Relaxed structures from a DFT study of these cases:
- dicarbonyl(methylcyclopentadienyl)(nitrosyl)molybdenum adsorbed on a full inhibitor layer of butanethiol (bound by BuSH → C4H9* + S* + ½ H2; 2.7 per nm²) on bare W(110)
- the reaction Mo(MeCp)(CO)2(NO) → Mo(MeCp)(CO)(NO)* + CO* (Mo(MeCp)(CO)2(NO) = dicarbonyl(methylcyclopentadienyl)(nitrosyl)molybdenum) at a full inhibitor layer of butanethiol (bound by BuSH → C4H9* + S* + ½ H2; 2.7 per nm²) on bare W(110)
- the reaction Mo(MeCp)(CO)2(NO) → O* + C8H7MoNO2* (Mo(MeCp)(CO)2(NO) = dicarbonyl(methylcyclopentadienyl)(nitrosyl)molybdenum) at a full inhibitor layer of butanethiol (bound by BuSH → C4H9* + S* + ½ H2; 2.7 per nm²) on bare W(110)
- the reaction [S]* + Mo(MeCp)(CO)2(NO) → [S]Mo(MeCp)(CO)(NO)* + CO (Mo(MeCp)(CO)2(NO) = dicarbonyl(methylcyclopentadienyl)(nitrosyl)molybdenum) at a full inhibitor layer of butanethiol (bound by BuSH → C4H9* + S* + ½ H2; 2.7 per nm²) on bare W(110)
- dicarbonyl(methylcyclopentadienyl)(nitrosyl)molybdenum adsorbed on a full inhibitor layer of butanethiol (bound by BuSH → C4H9* + S* + ½ H2; 2.7 per nm²), less one molecule per cell, on bare W(110)
- the reaction Mo(MeCp)(CO)2(NO) → O* + C8H7MoNO2* (Mo(MeCp)(CO)2(NO) = dicarbonyl(methylcyclopentadienyl)(nitrosyl)molybdenum) at a full inhibitor layer of butanethiol (bound by BuSH → C4H9* + S* + ½ H2; 2.7 per nm²), less one molecule per cell, on bare W(110)

They can include metastable forms and reference structures, such as a clean host or a free molecule. Learned potentials proposed many of the starting structures, and made any amorphous part.

A slab (C24H43MoNO3S4W84), relaxed in r2SCAN+rVV10 with the first 42 atoms held:
160
Lattice="12.9382 0 0 -5.9863 11.47 0 0 0 30" pbc="T T F"
W 3.862 0.273 6
W 11.586 0.819 6
W 6.373 1.365 6
W 1.159 1.912 6
W 8.883 2.458 6
W 3.669 3.004 6
W -1.545 3.55 6
W 6.179 4.096 6
W 0.965 4.643 6
W 8.69 5.189 6
W 3.476 5.735 6
W -1.738 6.281 6
W 5.986 6.827 6
W 0.772 7.374 6
W 8.497 7.92 6
W 3.283 8.466 6
W -1.931 9.012 6
W 5.793 9.558 6
W 0.579 10.104 6
W -4.635 10.651 6
W 3.09 11.197 6
W 0 0 8.235
W 7.724 0.546 8.235
W 2.51 1.092 8.235
W 10.235 1.639 8.235
W 5.021 2.185 8.235
W -0.193 2.731 8.235
W 7.531 3.277 8.235
W 2.317 3.823 8.235
W 10.042 4.37 8.235
W 4.828 4.916 8.235
W -0.386 5.462 8.235
W 7.338 6.008 8.235
W 2.124 6.554 8.235
W -3.09 7.101 8.235
W 4.635 7.647 8.235
W -0.579 8.193 8.235
W 7.145 8.739 8.235
W 1.931 9.285 8.235
W -3.283 9.832 8.235
W 4.441 10.378 8.235
W -0.772 10.924 8.235
W -1.537 3.536 10.409
W 0.577 10.113 10.445
W 3.871 0.265 10.471
W 11.589 0.818 10.473
W 6.368 1.364 10.468
W 1.162 1.905 10.478
W 8.882 2.451 10.476
W 3.67 2.984 10.494
W 6.186 4.108 10.491
W 0.977 4.636 10.462
W 8.702 5.197 10.461
W 3.471 5.751 10.496
W -1.743 6.285 10.491
W 5.967 6.835 10.464
W 0.77 7.369 10.482
W 8.485 7.917 10.482
W 3.269 8.472 10.463
W -1.944 9.003 10.491
W 5.784 9.558 10.478
W -4.627 10.658 10.498
W 3.091 11.202 10.473
W 7.788 0.514 12.645
W -0.201 2.74 12.619
W 7.549 3.247 12.631
W 10.056 4.315 12.585
W 4.774 4.873 12.643
W -0.432 5.447 12.635
W 7.139 8.748 12.635
W 1.92 9.245 12.608
W 4.461 10.408 12.644
W -0.773 10.926 12.619
W 2.583 1.084 12.693
W 10.27 1.629 12.696
W 5.084 2.202 12.723
W 2.34 3.866 12.652
W 7.321 6.061 12.689
W 2.091 6.558 12.709
W -3.121 7.09 12.723
W 4.626 7.701 12.735
W -0.587 8.266 12.65
W -3.337 9.788 12.741
W -5.946 11.447 12.681
C 9.459 0.387 14.4
C 4.389 0.891 14.399
S 1.382 2.436 14.407
S 8.539 4.721 14.378
S 5.633 6.223 14.432
S -1.378 6.827 14.411
C 2.716 7.913 14.432
C -5.04 9.934 14.426
H 10.521 2.37 14.538
H 1.573 5.96 14.549
H 5.527 2.82 14.61
H 2.246 8.925 14.644
H 8.363 0.235 14.656
H 3.321 0.737 14.689
H -2.774 9.87 14.686
H -5.636 10.856 14.712
H 3.946 10.891 14.741
H -1.109 11.381 14.692
H 3.746 8.038 14.832
H 7.25 9.097 14.799
C 9.993 1.567 15.194
C 4.951 2.025 15.238
C 1.955 6.851 15.206
C -3.765 9.933 15.271
H 1.005 7.275 15.541
H 9.151 2.152 15.578
H 4.13 2.61 15.661
H 11.859 0.752 15.846
H 6.76 1.045 15.813
H -3.735 7.844 15.779
H -3.674 10.9 15.777
H 3.524 5.587 15.958
H 5.507 9.864 16.144
H -1.018 3.252 16.19
C 11.01 1.289 16.285
C 5.95 1.595 16.303
C -3.669 8.807 16.296
H 7.005 3.483 16.434
H 1.334 4.442 16.444
C 2.67 6.146 16.35
H -1.506 8.884 16.455
C 11.487 2.581 16.936
H 5.392 7.29 16.889
O 1.827 9.964 16.935
H 10.548 0.628 17.026
H 5.451 0.882 16.97
H 3.065 6.912 17.027
H -4.537 8.876 16.958
C 6.498 2.774 17.093
C 1.726 5.22 17.104
C -2.384 8.902 17.106
C 5.794 9.477 17.111
H 10.656 3.105 17.415
H 0.877 5.774 17.512
C 5.714 8.113 17.511
H 5.694 3.311 17.603
H -0.689 2.393 17.695
C 2.7 9.729 17.653
H -2.355 9.829 17.686
H 7.213 2.443 17.85
H -2.295 8.067 17.803
H 2.236 4.729 17.936
C 6.333 10.219 18.193
H 6.52 11.282 18.208
C 6.201 8.005 18.846
Mo 4.226 9.375 18.854
H 5.615 6.003 19.342
C 6.578 9.309 19.264
H 7.351 6.295 19.377
C 6.378 6.735 19.61
C 3.187 7.922 19.706
N 3.638 10.633 20.026
O 2.635 7.037 20.192
H 6.987 9.564 20.231
H 6.332 6.903 20.685
O 9.322 0.006 20.778

A slab (C24H43MoNO3S4W84), relaxed in r2SCAN+rVV10 with the first 42 atoms held:
160
Lattice="12.9382 0 0 -5.9863 11.47 0 0 0 30" pbc="T T F"
W 3.862 0.273 6
W 11.586 0.819 6
W 6.373 1.365 6
W 1.159 1.912 6
W 8.883 2.458 6
W 3.669 3.004 6
W -1.545 3.55 6
W 6.179 4.096 6
W 0.965 4.643 6
W 8.69 5.189 6
W 3.476 5.735 6
W -1.738 6.281 6
W 5.986 6.827 6
W 0.772 7.374 6
W 8.497 7.92 6
W 3.283 8.466 6
W -1.931 9.012 6
W 5.793 9.558 6
W 0.579 10.104 6
W -4.635 10.651 6
W 3.09 11.197 6
W 0 0 8.235
W 7.724 0.546 8.235
W 2.51 1.092 8.235
W 10.235 1.639 8.235
W 5.021 2.185 8.235
W -0.193 2.731 8.235
W 7.531 3.277 8.235
W 2.317 3.823 8.235
W 10.042 4.37 8.235
W 4.828 4.916 8.235
W -0.386 5.462 8.235
W 7.338 6.008 8.235
W 2.124 6.554 8.235
W -3.09 7.101 8.235
W 4.635 7.647 8.235
W -0.579 8.193 8.235
W 7.145 8.739 8.235
W 1.931 9.285 8.235
W -3.283 9.832 8.235
W 4.441 10.378 8.235
W -0.772 10.924 8.235
W -1.537 3.537 10.41
W 0.577 10.113 10.446
W 3.871 0.265 10.471
W 11.589 0.819 10.472
W 6.368 1.363 10.466
W 1.162 1.905 10.477
W 8.882 2.451 10.476
W 3.669 2.984 10.493
W 6.185 4.108 10.491
W 0.977 4.636 10.462
W 8.702 5.196 10.462
W 3.472 5.752 10.495
W -1.743 6.284 10.491
W 5.967 6.835 10.465
W 0.77 7.369 10.482
W 8.483 7.918 10.482
W 3.269 8.472 10.464
W -1.943 9.004 10.491
W 5.784 9.558 10.479
W -4.627 10.659 10.497
W 3.091 11.202 10.473
W 7.787 0.514 12.645
W -0.199 2.741 12.619
W 7.547 3.241 12.629
W 10.053 4.319 12.59
W 4.774 4.872 12.643
W -0.432 5.448 12.636
W 7.141 8.748 12.638
W 1.918 9.245 12.61
W 4.46 10.408 12.645
W -0.774 10.926 12.62
W 2.58 1.085 12.693
W 10.272 1.629 12.695
W 5.083 2.202 12.723
W 2.34 3.867 12.651
W 7.326 6.06 12.691
W 2.091 6.558 12.711
W -3.119 7.099 12.716
W 4.626 7.701 12.734
W -0.589 8.263 12.651
W -3.336 9.792 12.739
W -5.948 11.446 12.677
C 9.461 0.386 14.399
C 4.39 0.893 14.401
S 1.386 2.446 14.406
S 8.524 4.7 14.38
S 5.636 6.227 14.43
S -1.388 6.823 14.412
C 2.713 7.912 14.436
C -5.043 9.942 14.428
H 10.522 2.371 14.536
H 1.575 5.955 14.544
H 5.525 2.826 14.607
H 8.365 0.235 14.656
H 3.324 0.737 14.692
H 2.242 8.923 14.65
H -2.778 9.867 14.689
H -5.637 10.866 14.711
H 3.948 10.891 14.742
H -1.105 11.385 14.695
H 3.743 8.036 14.836
H 7.247 9.106 14.801
C 9.994 1.568 15.192
C 4.95 2.03 15.237
C 1.951 6.848 15.204
C -3.768 9.943 15.273
H 0.997 7.269 15.535
H 9.151 2.153 15.574
H 4.126 2.615 15.657
H 6.771 1.073 15.814
H -3.758 7.859 15.802
H -3.673 10.914 15.769
H 11.862 0.759 15.851
H 3.527 5.599 15.967
H -1.015 3.257 16.189
H 5.615 9.898 16.166
C 11.01 1.296 16.285
C 5.95 1.608 16.304
C -3.681 8.826 16.309
H 1.344 4.423 16.417
C 2.66 6.143 16.352
H 6.975 3.512 16.453
H -1.517 8.88 16.46
H 5.379 7.31 16.828
O 1.706 10.055 16.797
C 11.482 2.59 16.934
H 10.546 0.637 17.027
H 5.46 0.882 16.963
H 3.035 6.911 17.038
H -4.547 8.91 16.973
C 6.477 2.789 17.104
C 1.719 5.2 17.088
C -2.392 8.916 17.113
C 5.774 9.487 17.152
H 10.647 3.118 17.402
H 0.858 5.74 17.492
C 5.625 8.115 17.505
N 2.582 9.797 17.538
H 5.661 3.309 17.615
H -0.701 2.404 17.701
H -2.351 9.85 17.682
H -2.31 8.089 17.82
H 7.193 2.464 17.862
H 2.225 4.708 17.921
C 6.153 10.204 18.317
H 6.367 11.26 18.379
Mo 3.972 9.407 18.637
C 5.911 7.976 18.89
H 5.215 5.98 19.242
C 6.23 9.265 19.393
H 6.927 6.233 19.569
C 5.937 6.689 19.647
C 2.89 8.102 19.661
C 3.454 10.849 19.886
O 2.303 7.289 20.225
H 6.502 9.491 20.413
O 9.18 0.251 20.59
H 5.72 6.839 20.704

A slab (C24H43MoNO3S4W84), relaxed in r2SCAN+rVV10 with the first 42 atoms held:
160
Lattice="12.9382 0 0 -5.9863 11.47 0 0 0 30" pbc="T T F"
W 3.862 0.273 6
W 11.586 0.819 6
W 6.373 1.365 6
W 1.159 1.912 6
W 8.883 2.458 6
W 3.669 3.004 6
W -1.545 3.55 6
W 6.179 4.096 6
W 0.965 4.643 6
W 8.69 5.189 6
W 3.476 5.735 6
W -1.738 6.281 6
W 5.986 6.827 6
W 0.772 7.374 6
W 8.497 7.92 6
W 3.283 8.466 6
W -1.931 9.012 6
W 5.793 9.558 6
W 0.579 10.104 6
W -4.635 10.651 6
W 3.09 11.197 6
W 0 0 8.235
W 7.724 0.546 8.235
W 2.51 1.092 8.235
W 10.235 1.639 8.235
W 5.021 2.185 8.235
W -0.193 2.731 8.235
W 7.531 3.277 8.235
W 2.317 3.823 8.235
W 10.042 4.37 8.235
W 4.828 4.916 8.235
W -0.386 5.462 8.235
W 7.338 6.008 8.235
W 2.124 6.554 8.235
W -3.09 7.101 8.235
W 4.635 7.647 8.235
W -0.579 8.193 8.235
W 7.145 8.739 8.235
W 1.931 9.285 8.235
W -3.283 9.832 8.235
W 4.441 10.378 8.235
W -0.772 10.924 8.235
W 6.375 1.352 10.449
W -1.547 3.555 10.416
W 3.896 0.263 10.457
W 11.581 0.818 10.467
W 1.167 1.92 10.468
W 8.885 2.456 10.473
W 3.675 3.017 10.516
W 6.177 4.089 10.48
W 0.97 4.638 10.475
W 8.691 5.181 10.469
W 3.454 5.718 10.522
W -1.746 6.28 10.483
W 5.97 6.834 10.481
W 0.765 7.369 10.484
W 8.479 7.921 10.48
W 3.261 8.458 10.467
W -1.939 9.015 10.481
W 5.798 9.562 10.47
W 0.584 10.096 10.459
W -4.639 10.656 10.472
W 3.09 11.184 10.468
W 2.524 1.042 12.546
W 7.761 0.504 12.604
W -0.292 2.772 12.591
W 7.489 3.238 12.632
W -3.096 7.127 12.648
W -0.6 8.235 12.649
W 7.182 8.761 12.635
W 4.431 10.368 12.623
W -0.778 10.936 12.641
W 0.021 0.019 12.701
W 10.237 1.625 12.681
W 10.035 4.319 12.657
W 4.833 4.873 12.685
W -0.395 5.426 12.651
W 7.354 5.984 12.719
W 2.115 6.487 12.726
W 4.675 7.683 12.685
W 1.899 9.196 12.691
W 5.03 2.173 12.802
W -3.311 9.838 12.752
W 2.256 3.744 12.858
O 3.799 6.257 13.864
N 4.004 3.545 14.001
C 9.444 0.305 14.341
S 1.096 1.852 14.297
S 8.426 4.559 14.44
S -1.489 6.751 14.38
S 6.346 7.348 14.425
C -4.986 10.064 14.415
H 8.361 0.116 14.613
H 3.949 10.789 14.636
C 4.977 0.873 14.664
H 10.6 2.188 14.674
C 1.848 8.332 14.721
H 2.576 9.206 14.684
H -2.731 9.915 14.706
H -5.572 10.995 14.671
H -0.857 11.21 14.686
H 7.307 9.289 14.85
H 2.526 7.526 15.021
H 3.973 0.964 15.091
C 10.01 1.39 15.249
H 7.003 1.282 15.3
C -3.722 10.083 15.268
H 0.098 9.24 15.632
C 5.986 1.418 15.681
H 9.189 1.974 15.675
C 1.376 4.671 15.727
H -3.577 11.076 15.703
H 11.767 0.325 15.84
H 5.863 2.504 15.763
Mo 3.283 4.323 15.762
H -3.885 8.031 15.887
C 0.911 8.559 15.898
O 0.27 4.861 16.038
H 4.501 7.173 16.171
H 0.446 7.606 16.175
C 10.959 0.883 16.325
H 6.245 5.134 16.266
C -3.767 9.013 16.358
C 2.725 2.622 16.508
H -0.882 2.733 16.553
C 4.381 6.269 16.743
H -1.645 8.79 16.686
C 5.297 5.187 16.781
H 10.414 0.161 16.948
H -4.672 9.191 16.949
H 1.942 10.169 16.887
H -0.114 11.163 16.948
C 5.882 0.781 17.064
O 2.426 1.695 17.147
C 1.691 9.122 17.094
C 11.527 2.009 17.173
H 2.654 8.606 17.169
C -2.543 9.031 17.255
H 4.92 1.037 17.519
C 3.255 5.931 17.531
H 7.991 0.849 17.569
C 4.738 4.193 17.625
H 10.73 2.543 17.698
H 2.383 6.545 17.696
H -2.407 10.016 17.71
H -0.709 1.628 17.917
H 5.195 3.256 17.903
C 7.034 1.189 17.975
H 7.104 2.276 18.074
C 3.472 4.66 18.115
H -2.631 8.295 18.056
C 0.954 9.013 18.422
H 0.009 9.559 18.406
H 0.716 7.97 18.65
H 6.93 0.766 18.977
H 1.564 4.174 18.965
C 2.626 4.033 19.171
H 1.555 9.407 19.244
H 2.816 2.965 19.26
H 2.844 4.495 20.138

A slab (C24H43MoNO3S4W84), relaxed in r2SCAN+rVV10 with the first 42 atoms held:
160
Lattice="12.9382 0 0 -5.9863 11.47 0 0 0 30" pbc="T T F"
W 3.862 0.273 6
W 11.586 0.819 6
W 6.373 1.365 6
W 1.159 1.912 6
W 8.883 2.458 6
W 3.669 3.004 6
W -1.545 3.55 6
W 6.179 4.096 6
W 0.965 4.643 6
W 8.69 5.189 6
W 3.476 5.735 6
W -1.738 6.281 6
W 5.986 6.827 6
W 0.772 7.374 6
W 8.497 7.92 6
W 3.283 8.466 6
W -1.931 9.012 6
W 5.793 9.558 6
W 0.579 10.104 6
W -4.635 10.651 6
W 3.09 11.197 6
W 0 0 8.235
W 7.724 0.546 8.235
W 2.51 1.092 8.235
W 10.235 1.639 8.235
W 5.021 2.185 8.235
W -0.193 2.731 8.235
W 7.531 3.277 8.235
W 2.317 3.823 8.235
W 10.042 4.37 8.235
W 4.828 4.916 8.235
W -0.386 5.462 8.235
W 7.338 6.008 8.235
W 2.124 6.554 8.235
W -3.09 7.101 8.235
W 4.635 7.647 8.235
W -0.579 8.193 8.235
W 7.145 8.739 8.235
W 1.931 9.285 8.235
W -3.283 9.832 8.235
W 4.441 10.378 8.235
W -0.772 10.924 8.235
W 3.865 0.244 10.438
W 6.366 1.405 10.425
W -1.56 3.544 10.419
W 0.981 4.619 10.433
W 5.953 6.84 10.446
W 11.584 0.824 10.494
W 1.152 1.884 10.472
W 8.898 2.483 10.506
W 3.662 2.991 10.482
W 6.181 4.125 10.473
W 8.686 5.194 10.484
W 3.47 5.745 10.489
W -1.753 6.266 10.504
W 0.781 7.372 10.473
W 8.486 7.914 10.506
W 3.278 8.468 10.463
W -1.944 8.988 10.514
W 5.798 9.567 10.51
W 0.579 10.105 10.454
W -4.614 10.648 10.477
W 3.116 11.187 10.474
W 7.733 0.597 12.515
W 5.039 2.201 12.6
W -0.238 2.776 12.564
W 2.302 3.812 12.616
W -0.407 5.458 12.585
W 7.136 8.749 12.607
W 2.66 0.981 12.676
W 4.764 4.847 12.656
W 7.229 6.023 12.657
W 2.093 6.514 12.676
W 4.572 7.694 12.738
W -0.598 8.185 12.675
W 1.932 9.267 12.7
W -3.226 9.776 12.748
W 4.433 10.425 12.742
W -0.682 10.965 12.711
W 0.065 0.016 12.756
W 10.251 1.639 12.815
W 7.528 3.28 12.765
W 10.132 4.237 12.791
W -3.219 7.042 12.864
O -1.509 9.604 13.885
N 1 10.668 13.872
C 8.233 1.692 14.305
S 1.233 2.095 14.285
S 8.737 5.375 14.391
S 5.617 6.266 14.427
S -1.257 6.724 14.406
C 2.707 7.73 14.445
C 6.491 10.588 14.443
C 4.362 1.111 14.481
H 1.754 5.699 14.502
H 3.305 0.72 14.634
C -3.922 8.526 14.633
H -3.962 9.669 14.588
H 2.216 8.691 14.728
H 4.898 0.193 14.8
H 10.995 2.028 14.77
O 7.676 2.737 14.817
C 10.648 3.11 14.794
H 3.74 7.889 14.814
H 7.937 8.298 14.781
Mo 2.673 11.302 14.823
C 2.013 6.606 15.188
H 9.694 3.076 15.314
H 4.123 3.074 15.389
H -0.351 3.974 15.404
H 1.024 6.943 15.506
C 4.605 2.117 15.623
O 6.388 10.212 15.553
H 5.677 2.323 15.691
C -1.358 3.816 15.795
H -1.778 4.814 15.943
H -2.207 8.602 15.929
H 3.724 5.595 16.032
C -3.267 8.352 16.013
H 1.824 4.018 16.265
H -3.327 7.302 16.316
C 2.751 5.965 16.358
H 4.686 8.389 16.408
H -0.382 1.264 16.507
H -3.9 10.28 16.74
H 6.494 0.21 16.797
H 1.482 9.184 16.779
C 2.075 10.089 16.808
C 9.822 0.059 16.943
C 8.631 0.832 16.935
C 3.496 10.154 16.916
C 1.551 11.408 16.855
H 10.828 0.434 17.012
H 2.993 1.633 16.969
C 4.089 1.606 16.972
H 8.56 1.908 16.968
C 1.932 4.844 16.973
H 4.358 0.549 17.095
H 2.939 6.747 17.098
C -3.894 9.239 17.087
C -1.298 3.139 17.174
H 0.928 5.187 17.238
C 4.427 9.032 17.248
H 7.993 8.967 17.226
C -0.291 2.001 17.308
H 0.73 2.379 17.269
H 10.637 2.788 17.436
H 5.362 9.43 17.634
H -1.053 3.904 17.919
H 2.403 4.451 17.875
H 4.46 3.486 17.984
H 3.975 8.408 18.022
C 4.646 2.42 18.131
H 5.728 2.29 18.21
H -0.414 1.479 18.26
H -2.097 9.438 18.283
C -3.142 9.142 18.407
H -3.15 8.118 18.79
H 4.2 2.127 19.084
H -3.584 9.787 19.169

A slab (C24H43MoNO3S4W84), relaxed in r2SCAN+rVV10 with the first 42 atoms held:
160
Lattice="12.9382 0 0 -5.9863 11.47 0 0 0 30" pbc="T T F"
W 3.862 0.273 6
W 11.586 0.819 6
W 6.373 1.365 6
W 1.159 1.912 6
W 8.883 2.458 6
W 3.669 3.004 6
W -1.545 3.55 6
W 6.179 4.096 6
W 0.965 4.643 6
W 8.69 5.189 6
W 3.476 5.735 6
W -1.738 6.281 6
W 5.986 6.827 6
W 0.772 7.374 6
W 8.497 7.92 6
W 3.283 8.466 6
W -1.931 9.012 6
W 5.793 9.558 6
W 0.579 10.104 6
W -4.635 10.651 6
W 3.09 11.197 6
W 0 0 8.235
W 7.724 0.546 8.235
W 2.51 1.092 8.235
W 10.235 1.639 8.235
W 5.021 2.185 8.235
W -0.193 2.731 8.235
W 7.531 3.277 8.235
W 2.317 3.823 8.235
W 10.042 4.37 8.235
W 4.828 4.916 8.235
W -0.386 5.462 8.235
W 7.338 6.008 8.235
W 2.124 6.554 8.235
W -3.09 7.101 8.235
W 4.635 7.647 8.235
W -0.579 8.193 8.235
W 7.145 8.739 8.235
W 1.931 9.285 8.235
W -3.283 9.832 8.235
W 4.441 10.378 8.235
W -0.772 10.924 8.235
W -1.533 3.543 10.401
W 0.579 10.113 10.442
W 3.884 0.261 10.451
W 11.596 0.82 10.476
W 6.372 1.366 10.467
W 1.169 1.9 10.467
W 8.882 2.453 10.469
W 3.683 3.029 10.5
W 6.191 4.116 10.498
W 0.978 4.638 10.466
W 8.699 5.195 10.456
W 3.471 5.761 10.509
W -1.743 6.286 10.484
W 5.958 6.818 10.477
W 0.77 7.369 10.484
W 8.478 7.922 10.48
W 3.269 8.47 10.461
W -1.942 9.007 10.491
W 5.787 9.561 10.482
W -4.635 10.657 10.494
W 3.096 11.2 10.474
W 7.799 0.513 12.62
W 2.579 1.087 12.584
W -0.254 2.794 12.602
W 7.538 3.248 12.634
W 10.056 4.315 12.575
W -0.427 5.454 12.646
W -0.584 8.264 12.648
W 7.149 8.756 12.616
W 1.921 9.236 12.608
W 4.486 10.424 12.649
W -0.764 10.933 12.643
W 0.054 0.033 12.738
W 10.258 1.635 12.69
W 5.086 2.139 12.722
W 2.289 3.816 12.659
W 7.312 6.073 12.705
W 2.1 6.569 12.706
W -3.131 7.107 12.692
W -3.315 9.838 12.743
W 4.77 4.818 12.827
W 4.634 7.702 12.758
S 1.148 1.924 14.335
S 8.545 4.714 14.341
C 9.464 0.363 14.398
S -1.435 6.836 14.387
C 2.788 7.926 14.404
C -5.029 9.945 14.401
C 4.032 3.921 14.452
S 5.712 6.361 14.513
C 4.955 0.91 14.628
H 10.593 2.307 14.563
H 1.585 6.023 14.592
H -0.882 11.235 14.624
H 8.377 0.212 14.665
H 2.246 8.897 14.651
H -2.758 9.993 14.662
H 7.245 10.812 14.709
H 3.964 10.87 14.734
H 3.817 8.138 14.783
H 7.308 9.078 14.777
H 3.945 0.969 15.059
C 10.021 1.526 15.205
H 6.898 1.687 15.237
C 2.189 6.792 15.22
C -3.758 10.035 15.242
O 3.689 3.643 15.549
H 9.194 2.135 15.581
H 2.99 6.18 15.638
C 5.95 1.386 15.704
H -3.7 11.027 15.699
H 0.451 7.877 15.843
H -3.737 7.972 15.787
H 11.842 0.624 15.884
H 5.538 2.287 16.169
C 11.009 1.19 16.31
H -0.936 3.114 16.283
H 0.004 5.435 16.297
C 1.209 7.235 16.299
C -3.645 8.937 16.292
H 0.623 10.894 16.291
H -1.482 9.01 16.424
H 7.353 3.833 16.604
C 6.227 0.334 16.776
H 9.056 5.905 16.817
N 5.952 8.437 16.861
O 5.897 9.628 16.874
H 10.521 0.519 17.024
C 11.512 2.449 17
C 0.563 6.051 17.004
Mo 6.041 6.65 16.995
H 1.761 7.851 17.014
H -4.505 9.031 16.96
C -2.352 9.01 17.086
H 5.281 0.049 17.248
H 8.167 1.094 17.385
C 7.316 4.61 17.352
C 8.197 5.721 17.443
H 10.688 3.002 17.458
H 1.318 5.424 17.478
C 4.241 6.601 17.707
H -2.315 9.917 17.693
C 7.211 0.811 17.835
H -0.703 2.21 17.781
H -0.132 6.387 17.776
H -2.255 8.153 17.756
H 6.829 1.687 18.363
C 6.352 4.714 18.374
O 3.308 6.574 18.398
H 5.536 4.027 18.549
C 7.749 6.523 18.533
H 7.412 0.033 18.574
H 8.214 7.434 18.884
C 6.608 5.909 19.128
H 4.883 6.049 20.399
C 5.937 6.323 20.395
H 6.008 7.401 20.542
H 6.414 5.834 21.25

A slab (C23H43MoNO2S4W84), relaxed in r2SCAN+rVV10 with the first 42 atoms held:
158
Lattice="12.9382 0 0 -5.9863 11.47 0 0 0 30" pbc="T T F"
W 3.862 0.273 6
W 11.586 0.819 6
W 6.373 1.365 6
W 1.159 1.912 6
W 8.883 2.458 6
W 3.669 3.004 6
W -1.545 3.55 6
W 6.179 4.096 6
W 0.965 4.643 6
W 8.69 5.189 6
W 3.476 5.735 6
W -1.738 6.281 6
W 5.986 6.827 6
W 0.772 7.374 6
W 8.497 7.92 6
W 3.283 8.466 6
W -1.931 9.012 6
W 5.793 9.558 6
W 0.579 10.104 6
W -4.635 10.651 6
W 3.09 11.197 6
W 0 0 8.235
W 7.724 0.546 8.235
W 2.51 1.092 8.235
W 10.235 1.639 8.235
W 5.021 2.185 8.235
W -0.193 2.731 8.235
W 7.531 3.277 8.235
W 2.317 3.823 8.235
W 10.042 4.37 8.235
W 4.828 4.916 8.235
W -0.386 5.462 8.235
W 7.338 6.008 8.235
W 2.124 6.554 8.235
W -3.09 7.101 8.235
W 4.635 7.647 8.235
W -0.579 8.193 8.235
W 7.145 8.739 8.235
W 1.931 9.285 8.235
W -3.283 9.832 8.235
W 4.441 10.378 8.235
W -0.772 10.924 8.235
W -1.536 3.543 10.407
W 0.579 10.109 10.446
W 3.878 0.258 10.46
W 11.59 0.823 10.475
W 6.373 1.363 10.461
W 1.17 1.904 10.48
W 8.881 2.453 10.471
W 3.677 3.007 10.482
W 6.179 4.11 10.499
W 0.976 4.638 10.462
W 8.696 5.197 10.469
W 3.477 5.748 10.511
W -1.745 6.286 10.485
W 5.968 6.83 10.471
W 0.772 7.368 10.485
W 8.48 7.924 10.478
W 3.273 8.467 10.469
W -1.94 9.008 10.488
W 5.786 9.561 10.48
W -4.634 10.66 10.488
W 3.096 11.197 10.472
W 7.8 0.506 12.626
W 2.565 1.091 12.619
W -0.241 2.78 12.615
W 7.514 3.229 12.638
W 10.049 4.317 12.586
W -0.432 5.459 12.64
W 7.144 8.753 12.625
W 1.922 9.232 12.611
W 4.477 10.415 12.643
W -0.765 10.932 12.635
W 0.043 0.008 12.701
W 10.264 1.634 12.694
W 5.077 2.161 12.695
W 2.331 3.835 12.667
W 4.771 4.809 12.691
W 7.303 6.077 12.716
W 2.098 6.546 12.715
W -3.138 7.121 12.691
W -0.591 8.261 12.652
W -3.324 9.837 12.741
W 4.642 7.685 12.763
S 8.51 4.668 14.344
C 9.466 0.364 14.403
S 1.331 2.264 14.367
S -1.45 6.824 14.391
C 2.797 7.913 14.401
C -5.043 9.988 14.389
S 5.609 6.181 14.503
C 4.827 0.928 14.587
H 10.589 2.313 14.561
H 1.587 6.011 14.591
H -0.93 11.27 14.617
H 8.375 0.219 14.669
H 2.265 8.888 14.652
H -2.773 9.984 14.66
H 3.963 10.872 14.741
H 7.24 10.865 14.698
H 3.832 8.115 14.776
H 7.28 9.123 14.758
H 3.801 0.922 14.983
C 10.021 1.53 15.205
C 2.192 6.785 15.218
C -3.775 10.047 15.236
H 6.697 1.828 15.254
H 9.192 2.139 15.578
H 2.992 6.171 15.637
C 5.743 1.5 15.689
H -3.698 11.037 15.696
H 0.459 7.879 15.834
H -3.798 7.984 15.772
H 11.853 0.651 15.882
H 5.272 2.401 16.102
C 11.013 1.206 16.309
H -0.955 3.141 16.276
H 0.007 5.432 16.292
C 1.212 7.233 16.294
C -3.691 8.946 16.283
H 0.424 11.036 16.329
H -1.528 8.974 16.432
H 7.381 3.834 16.669
O 5.786 9.597 16.749
C 6.024 0.483 16.795
H 9.029 5.952 16.769
N 5.868 8.406 16.774
H -4.556 9.054 16.943
H 10.534 0.53 17.025
C 11.501 2.473 16.995
C 0.556 6.057 17.001
Mo 6 6.631 16.978
H 1.766 7.847 17.01
C -2.403 8.99 17.087
H 5.08 0.203 17.275
H 7.971 1.243 17.377
C 7.337 4.637 17.389
C 8.189 5.771 17.421
H 10.67 3.019 17.452
H 1.302 5.436 17.496
C 4.221 6.568 17.73
H -2.351 9.894 17.698
C 7.016 0.976 17.839
H -0.71 2.247 17.777
H -0.152 6.4 17.758
H -2.328 8.129 17.755
H 6.646 1.864 18.356
C 6.388 4.756 18.424
O 3.297 6.539 18.438
C 7.737 6.606 18.486
H 7.216 0.21 18.59
H 5.599 4.054 18.651
H 8.184 7.539 18.795
C 6.624 5.986 19.126
H 4.92 6.133 20.423
C 5.968 6.429 20.39
H 6.017 7.513 20.498
H 6.471 5.982 21.252
